Relaxed crystal structures

FeCoAs (P4/nmm), relaxed in r2SCAN:
{"group": "P4/nmm", "origin": 2, "cell": {"a": 3.799, "c": 5.638}, "sites": [["Co", "2a", 0.75, 0.25, 0], ["Fe", "2c", 0.25, 0.25, 0.2876], ["As", "2c", 0.25, 0.25, 0.7287]]}

FeZnAs (P4/nmm), relaxed in r2SCAN:
{"group": "P4/nmm", "origin": 2, "cell": {"a": 3.882, "c": 5.996}, "sites": [["Fe", "2a", 0.75, 0.25, 0], ["Zn", "2c", 0.25, 0.25, 0.3102], ["As", "2c", 0.25, 0.25, 0.7234]]}

MnZnAs (P4/nmm), relaxed in r2SCAN:
{"group": "P4/nmm", "origin": 2, "cell": {"a": 4.079, "c": 5.918}, "sites": [["Mn", "2a", 0.75, 0.25, 0], ["Zn", "2c", 0.25, 0.25, 0.3135], ["As", "2c", 0.25, 0.25, 0.7322]]}

MnPtAs (P4/nmm), relaxed in r2SCAN:
{"group": "P4/nmm", "origin": 2, "cell": {"a": 3.957, "c": 6.334}, "sites": [["Pt", "2a", 0.75, 0.25, 0], ["Mn", "2c", 0.25, 0.25, 0.3121], ["As", "2c", 0.25, 0.25, 0.7114]]}

MnZnAs (P4/nmm), relaxed in r2SCAN:
{"group": "P4/nmm", "origin": 2, "cell": {"a": 3.666, "c": 7.196}, "sites": [["Zn", "2a", 0.75, 0.25, 0], ["Mn", "2c", 0.25, 0.25, 0.303], ["As", "2c", 0.25, 0.25, 0.6581]]}
